Relaxed structures from a DFT study of iPr-dad adsorbed on Al/Ni-terminated NiAl(110)

They can include metastable forms and reference structures, such as a clean host or a free molecule. Learned potentials proposed many of the starting structures, and made any amorphous part.

A slab (Al56C8H16N2Ni56), relaxed in rev-vdW-DF2 with the first 56 atoms held:
138
Lattice="14.112 0 0 -4.704 11.6418 0 0 0 25" pbc="T T F"
Ni 0 0 6
Ni 7.056 0 6
Al 4.704 0.832 6
Al 11.76 0.832 6
Ni 2.352 1.663 6
Ni 9.408 1.663 6
Al 0 2.495 6
Al 7.056 2.495 6
Ni 4.704 3.326 6
Ni 11.76 3.326 6
Al 2.352 4.158 6
Al 9.408 4.158 6
Ni 0 4.989 6
Ni 7.056 4.989 6
Al -2.352 5.821 6
Al 4.704 5.821 6
Ni 2.352 6.652 6
Ni 9.408 6.652 6
Al 0 7.484 6
Al 7.056 7.484 6
Ni -2.352 8.316 6
Ni 4.704 8.316 6
Al 2.352 9.147 6
Al 9.408 9.147 6
Ni 0 9.979 6
Ni 7.056 9.979 6
Al -2.352 10.81 6
Al 4.704 10.81 6
Ni 3.528 0 8.037
Ni 10.584 0 8.037
Al 1.176 0.832 8.037
Al 8.232 0.832 8.037
Ni 5.88 1.663 8.037
Ni 12.936 1.663 8.037
Al 3.528 2.495 8.037
Al 10.584 2.495 8.037
Ni 1.176 3.326 8.037
Ni 8.232 3.326 8.037
Al -1.176 4.158 8.037
Al 5.88 4.158 8.037
Ni 3.528 4.989 8.037
Ni 10.584 4.989 8.037
Al 1.176 5.821 8.037
Al 8.232 5.821 8.037
Ni -1.176 6.652 8.037
Ni 5.88 6.652 8.037
Al 3.528 7.484 8.037
Al 10.584 7.484 8.037
Ni 1.176 8.316 8.037
Ni 8.232 8.316 8.037
Al -1.176 9.147 8.037
Al 5.88 9.147 8.037
Ni -3.528 9.979 8.037
Ni 3.528 9.979 8.037
Al 1.176 10.81 8.037
Al 8.232 10.81 8.037
Ni 7.083 0.01 10.015
Al 4.723 0.854 10.043
Ni 2.356 1.665 10.023
Ni 9.41 1.657 10.041
Al -0.013 2.481 10.044
Ni 4.722 3.348 10.028
Ni 11.738 3.303 10.019
Ni 7.059 4.996 10.043
Al 4.711 5.845 10.045
Ni 9.394 6.639 10.036
Ni 4.71 8.329 10.038
Ni 7.055 9.972 10.046
Ni 9.401 11.621 10.047
Al 11.758 0.82 10.069
Al 7.067 2.501 10.066
Al 9.395 4.145 10.055
Al 2.356 4.165 10.077
Al 11.741 5.8 10.051
Ni 2.325 6.67 10.115
Al -0.014 7.481 10.136
Al 7.055 7.485 10.068
Ni -2.335 8.311 10.098
Al 2.349 9.146 10.097
Al 9.399 9.134 10.055
Ni -0.007 9.976 10.078
Al -2.359 10.823 10.064
Al 4.715 10.813 10.063
Ni 0.007 5.017 10.156
Ni 3.567 0.062 11.948
Ni 1.154 3.263 11.947
Ni 12.94 1.623 11.994
Ni 5.899 1.703 11.989
Ni 8.238 3.324 12.001
Ni 10.526 4.941 11.979
Ni 3.607 5.005 11.958
Ni 5.891 6.653 11.992
Ni 8.215 8.312 11.997
Ni -3.56 9.961 11.977
Ni 3.57 10.018 11.994
Ni 5.887 11.635 12.002
Al -1.222 4.069 12.126
Ni -1.289 6.532 12.059
Al 10.531 7.47 12.145
Ni 1.201 8.289 12.091
Al 1.234 10.881 12.088
Al 1.192 0.805 12.184
Al 8.246 0.845 12.209
Al 3.537 2.522 12.164
Al 10.583 2.47 12.204
Al 5.904 4.166 12.208
Al 8.223 5.818 12.213
Al 3.566 7.511 12.18
Al 5.883 9.146 12.213
Al -1.213 9.259 12.185
Al 8.226 10.795 12.209
Al 1.29 5.772 12.341
N -0.161 8.514 13.624
C -0.932 7.315 13.949
N 0.84 5.626 14.241
H 1.779 3.783 14.372
H 0.637 10.277 14.367
C -0.349 6.132 14.519
H -1.871 7.551 14.472
C 0.225 9.345 14.811
H 2.18 8.42 15.018
H -1.774 10.193 15.044
C 1.434 4.56 15.084
H 3.365 5.563 15.055
H -0.99 5.612 15.246
H -0.398 3.456 15.534
C 1.325 8.709 15.649
C -0.976 9.755 15.664
C 2.672 5.119 15.786
C 0.47 3.89 16.053
H 0.957 7.813 16.171
H -1.391 8.903 16.224
H 3.203 4.311 16.312
H 1.676 9.421 16.41
H -0.661 10.511 16.399
H 2.395 5.892 16.519
H 1 3.068 16.555
H 0.112 4.578 16.836

A slab (Al56C8H16N2Ni56), relaxed in rev-vdW-DF2 with the first 56 atoms held:
138
Lattice="14.112 0 0 -4.704 11.6418 0 0 0 25" pbc="T T F"
Ni 0 0 6
Ni 7.056 0 6
Al 4.704 0.832 6
Al 11.76 0.832 6
Ni 2.352 1.663 6
Ni 9.408 1.663 6
Al 0 2.495 6
Al 7.056 2.495 6
Ni 4.704 3.326 6
Ni 11.76 3.326 6
Al 2.352 4.158 6
Al 9.408 4.158 6
Ni 0 4.989 6
Ni 7.056 4.989 6
Al -2.352 5.821 6
Al 4.704 5.821 6
Ni 2.352 6.652 6
Ni 9.408 6.652 6
Al 0 7.484 6
Al 7.056 7.484 6
Ni -2.352 8.316 6
Ni 4.704 8.316 6
Al 2.352 9.147 6
Al 9.408 9.147 6
Ni 0 9.979 6
Ni 7.056 9.979 6
Al -2.352 10.81 6
Al 4.704 10.81 6
Ni 3.528 0 8.037
Ni 10.584 0 8.037
Al 1.176 0.832 8.037
Al 8.232 0.832 8.037
Ni 5.88 1.663 8.037
Ni 12.936 1.663 8.037
Al 3.528 2.495 8.037
Al 10.584 2.495 8.037
Ni 1.176 3.326 8.037
Ni 8.232 3.326 8.037
Al -1.176 4.158 8.037
Al 5.88 4.158 8.037
Ni 3.528 4.989 8.037
Ni 10.584 4.989 8.037
Al 1.176 5.821 8.037
Al 8.232 5.821 8.037
Ni -1.176 6.652 8.037
Ni 5.88 6.652 8.037
Al 3.528 7.484 8.037
Al 10.584 7.484 8.037
Ni 1.176 8.316 8.037
Ni 8.232 8.316 8.037
Al -1.176 9.147 8.037
Al 5.88 9.147 8.037
Ni -3.528 9.979 8.037
Ni 3.528 9.979 8.037
Al 1.176 10.81 8.037
Al 8.232 10.81 8.037
Ni 14.105 0.001 10.045
Ni 9.412 1.668 10.046
Ni 11.756 3.317 10.028
Al 2.312 4.133 10.034
Al 4.743 5.846 10.034
Ni 9.412 6.662 10.028
Ni -2.356 8.31 10.046
Ni 7.063 9.978 10.045
Al 4.701 0.83 10.055
Al 11.757 0.825 10.071
Ni 2.323 1.668 10.065
Al -0.009 2.498 10.096
Al 7.064 2.484 10.064
Ni 4.722 3.371 10.092
Al 9.415 4.16 10.056
Ni 0.004 5.003 10.096
Ni 7.051 4.976 10.096
Al 11.752 5.819 10.056
Ni 2.334 6.608 10.092
Al -0.008 7.495 10.064
Al 7.065 7.481 10.096
Ni 4.733 8.31 10.065
Al 2.355 9.148 10.055
Al 9.411 9.153 10.071
Ni -0.001 9.981 10.052
Al -2.356 10.81 10.07
Al 4.708 10.81 10.07
Ni 2.353 11.64 10.052
Ni 3.527 4.989 11.877
Ni 5.898 1.639 11.986
Ni 12.904 1.642 12.007
Ni 8.262 3.329 11.982
Ni 10.584 4.989 11.989
Ni -1.206 6.65 11.982
Ni 1.158 8.34 11.986
Ni 8.264 8.336 12.007
Ni -3.529 9.985 12.003
Ni 3.538 9.989 12
Ni -1.187 11.631 12
Ni 5.881 11.635 12.003
Al 3.572 2.444 12.085
Ni 1.164 3.33 12.083
Al -1.234 4.141 12.137
Al 8.29 5.838 12.138
Ni 5.891 6.648 12.083
Al 3.484 7.534 12.085
Al 1.164 0.831 12.194
Al 8.242 0.836 12.203
Al 10.582 2.488 12.207
Al 10.585 7.49 12.207
Al -1.186 9.143 12.203
Al 5.892 9.147 12.194
Al 1.176 10.81 12.199
Al 8.232 10.81 12.212
Al 5.96 4.082 12.298
Al 1.096 5.896 12.298
N 1.638 4.637 13.701
N 5.417 5.341 13.701
C 3.063 4.434 13.765
C 3.992 5.544 13.765
H 3.409 3.502 14.252
H 3.645 6.475 14.252
H -0.17 4.634 14.713
H 7.224 5.347 14.713
H 0.755 2.333 14.924
H 6.289 7.645 14.931
C 0.893 4.501 14.992
C 6.161 5.476 14.992
H 5.93 3.363 15.478
H 1.131 6.612 15.484
C 1.05 3.124 15.629
C 5.999 6.85 15.634
C 5.778 4.346 15.949
H 2.086 2.938 15.955
C 1.279 5.626 15.953
H 4.963 7.03 15.963
H 4.723 4.429 16.257
H 2.334 5.538 16.261
H 0.409 3.05 16.519
H 6.643 6.924 16.523
H 6.395 4.392 16.859
H 0.661 5.579 16.861

A slab (Al56C8H16N2Ni56), relaxed in rev-vdW-DF2 with the first 56 atoms held:
138
Lattice="14.112 0 0 -4.704 11.6418 0 0 0 25" pbc="T T F"
Ni 0 0 6
Ni 7.056 0 6
Al 4.704 0.832 6
Al 11.76 0.832 6
Ni 2.352 1.663 6
Ni 9.408 1.663 6
Al 0 2.495 6
Al 7.056 2.495 6
Ni 4.704 3.326 6
Ni 11.76 3.326 6
Al 2.352 4.158 6
Al 9.408 4.158 6
Ni 0 4.989 6
Ni 7.056 4.989 6
Al -2.352 5.821 6
Al 4.704 5.821 6
Ni 2.352 6.652 6
Ni 9.408 6.652 6
Al 0 7.484 6
Al 7.056 7.484 6
Ni -2.352 8.316 6
Ni 4.704 8.316 6
Al 2.352 9.147 6
Al 9.408 9.147 6
Ni 0 9.979 6
Ni 7.056 9.979 6
Al -2.352 10.81 6
Al 4.704 10.81 6
Ni 3.528 0 8.037
Ni 10.584 0 8.037
Al 1.176 0.832 8.037
Al 8.232 0.832 8.037
Ni 5.88 1.663 8.037
Ni 12.936 1.663 8.037
Al 3.528 2.495 8.037
Al 10.584 2.495 8.037
Ni 1.176 3.326 8.037
Ni 8.232 3.326 8.037
Al -1.176 4.158 8.037
Al 5.88 4.158 8.037
Ni 3.528 4.989 8.037
Ni 10.584 4.989 8.037
Al 1.176 5.821 8.037
Al 8.232 5.821 8.037
Ni -1.176 6.652 8.037
Ni 5.88 6.652 8.037
Al 3.528 7.484 8.037
Al 10.584 7.484 8.037
Ni 1.176 8.316 8.037
Ni 8.232 8.316 8.037
Al -1.176 9.147 8.037
Al 5.88 9.147 8.037
Ni -3.528 9.979 8.037
Ni 3.528 9.979 8.037
Al 1.176 10.81 8.037
Al 8.232 10.81 8.037
Ni 7.084 0.01 10.015
Al 4.723 0.854 10.043
Ni 2.356 1.665 10.023
Ni 9.41 1.657 10.041
Al -0.013 2.481 10.044
Ni 4.722 3.348 10.028
Ni 11.738 3.302 10.018
Ni 7.059 4.996 10.043
Al 4.711 5.845 10.045
Ni 9.394 6.639 10.036
Ni 4.71 8.329 10.039
Ni 7.055 9.972 10.046
Ni 9.401 11.621 10.047
Al 11.758 0.819 10.069
Al 7.067 2.501 10.066
Al 9.394 4.145 10.055
Al 2.356 4.165 10.077
Al 11.741 5.8 10.05
Ni 2.325 6.67 10.114
Al -0.015 7.481 10.136
Al 7.055 7.485 10.068
Ni -2.335 8.312 10.098
Al 2.349 9.146 10.097
Al 9.399 9.134 10.055
Ni -0.007 9.976 10.078
Al -2.359 10.823 10.064
Al 4.715 10.813 10.063
Ni 0.007 5.017 10.158
Ni 3.567 0.062 11.948
Ni 1.154 3.262 11.946
Ni 12.94 1.623 11.994
Ni 5.899 1.702 11.989
Ni 8.238 3.324 12.001
Ni 10.525 4.941 11.979
Ni 3.608 5.005 11.958
Ni 5.891 6.653 11.992
Ni 8.214 8.312 11.997
Ni -3.559 9.961 11.977
Ni 3.57 10.018 11.994
Ni 5.887 11.635 12.002
Al -1.223 4.069 12.124
Ni -1.292 6.533 12.06
Al 10.531 7.47 12.145
Ni 1.201 8.287 12.09
Al 1.234 10.881 12.088
Al 1.192 0.804 12.184
Al 8.246 0.845 12.209
Al 3.538 2.521 12.164
Al 10.583 2.469 12.204
Al 5.905 4.166 12.208
Al 8.223 5.818 12.214
Al 3.567 7.511 12.18
Al 5.883 9.145 12.213
Al -1.211 9.26 12.186
Al 8.226 10.794 12.209
Al 1.291 5.771 12.341
N -0.158 8.513 13.624
C -0.935 7.32 13.947
N 0.827 5.619 14.237
H 1.736 3.759 14.358
H 0.655 10.269 14.371
C -0.363 6.128 14.507
H -1.874 7.559 14.47
C 0.236 9.339 14.813
H 3.353 5.509 15.041
H 2.185 8.4 15.013
C 1.405 4.539 15.074
H -1.756 10.201 15.051
H -1.014 5.604 15.223
H -0.441 3.458 15.524
C 1.333 8.691 15.646
C -0.96 9.755 15.669
C 2.655 5.075 15.774
C 0.433 3.881 16.043
H 0.96 7.796 16.165
H -1.382 8.904 16.226
H 3.173 4.256 16.296
H 1.69 9.399 16.41
H -0.638 10.505 16.405
H 0.952 3.052 16.545
H 2.393 5.85 16.509
H 0.084 4.574 16.826

A slab (Al56C8H16N2Ni56), relaxed in rev-vdW-DF2 with the first 56 atoms held:
138
Lattice="14.112 0 0 -4.704 11.6418 0 0 0 25" pbc="T T F"
Ni 0 0 6
Ni 7.056 0 6
Al 4.704 0.832 6
Al 11.76 0.832 6
Ni 2.352 1.663 6
Ni 9.408 1.663 6
Al 0 2.495 6
Al 7.056 2.495 6
Ni 4.704 3.326 6
Ni 11.76 3.326 6
Al 2.352 4.158 6
Al 9.408 4.158 6
Ni 0 4.989 6
Ni 7.056 4.989 6
Al -2.352 5.821 6
Al 4.704 5.821 6
Ni 2.352 6.652 6
Ni 9.408 6.652 6
Al 0 7.484 6
Al 7.056 7.484 6
Ni -2.352 8.316 6
Ni 4.704 8.316 6
Al 2.352 9.147 6
Al 9.408 9.147 6
Ni 0 9.979 6
Ni 7.056 9.979 6
Al -2.352 10.81 6
Al 4.704 10.81 6
Ni 3.528 0 8.037
Ni 10.584 0 8.037
Al 1.176 0.832 8.037
Al 8.232 0.832 8.037
Ni 5.88 1.663 8.037
Ni 12.936 1.663 8.037
Al 3.528 2.495 8.037
Al 10.584 2.495 8.037
Ni 1.176 3.326 8.037
Ni 8.232 3.326 8.037
Al -1.176 4.158 8.037
Al 5.88 4.158 8.037
Ni 3.528 4.989 8.037
Ni 10.584 4.989 8.037
Al 1.176 5.821 8.037
Al 8.232 5.821 8.037
Ni -1.176 6.652 8.037
Ni 5.88 6.652 8.037
Al 3.528 7.484 8.037
Al 10.584 7.484 8.037
Ni 1.176 8.316 8.037
Ni 8.232 8.316 8.037
Al -1.176 9.147 8.037
Al 5.88 9.147 8.037
Ni -3.528 9.979 8.037
Ni 3.528 9.979 8.037
Al 1.176 10.81 8.037
Al 8.232 10.81 8.037
Al 11.758 0.849 10.048
Ni 2.375 1.682 10.014
Ni 9.397 1.661 10.026
Al 0.016 2.517 10.046
Ni 4.707 3.325 10.044
Ni 11.77 3.34 10.044
Ni 0.005 5.011 10.045
Ni 7.044 4.959 10.015
Al 4.687 5.81 10.037
Ni 2.343 6.654 10.029
Al 2.345 9.136 10.05
Ni 0.001 9.988 10.044
Ni 2.338 11.626 10.032
Al 4.708 0.835 10.062
Al 7.047 2.476 10.063
Al 9.407 4.14 10.062
Al 2.356 4.166 10.063
Al -2.341 5.829 10.059
Ni 9.397 6.648 10.062
Al -0.006 7.498 10.062
Al 7.057 7.477 10.09
Ni 4.73 8.322 10.097
Ni -2.364 8.36 10.069
Al 9.389 9.147 10.118
Al -2.354 10.828 10.08
Al 4.699 10.808 10.066
Ni 9.386 11.635 10.084
Ni 7.063 9.961 10.222
Ni 5.817 6.561 11.941
Ni 3.558 0.039 11.995
Ni 10.563 0.063 11.951
Ni 5.875 1.649 11.998
Ni 12.96 1.73 11.956
Ni 8.22 3.254 11.987
Ni 1.19 3.374 11.991
Ni 3.535 4.987 11.992
Ni 10.598 4.957 11.978
Ni -1.14 6.664 11.998
Ni 1.172 8.326 11.988
Ni 3.478 9.965 11.969
Al 1.221 0.915 12.085
Al 8.222 5.662 12.146
Al 10.66 7.408 12.113
Ni 8.305 8.031 12.122
Ni -3.486 10.001 12.058
Al 8.216 0.802 12.188
Al 3.534 2.508 12.208
Al 10.591 2.497 12.196
Al 5.876 4.119 12.207
Al -1.163 4.186 12.199
Al 1.193 5.841 12.206
Al 3.497 7.471 12.157
Al -1.158 9.163 12.192
Al 1.165 10.811 12.213
Al 8.183 10.956 12.246
Al 5.812 9.204 12.322
N 9.278 10.19 13.637
C 8.976 8.823 13.924
C 7.671 8.276 14.086
N 6.46 8.985 14.07
H 0.562 0.346 14.417
H 9.773 8.259 14.432
H 7.671 7.31 14.62
H 3.932 9.959 14.682
H -2.343 10.306 14.809
C -4.406 10.993 14.833
H 4.197 7.438 14.916
H 5.207 11.045 15.283
H 7.669 11.614 15.293
C 5.725 8.929 15.357
C 4.721 10.072 15.445
H 5.732 6.731 15.464
C -3.169 10.433 15.525
C 5.044 7.578 15.606
C 8.55 11.2 15.807
H -3.371 9.467 16.012
H 6.48 9.076 16.153
H 8.264 10.251 16.285
H -2.84 11.133 16.307
H 4.236 10.073 16.433
H 13.555 0.257 16.601
H 4.654 7.532 16.634
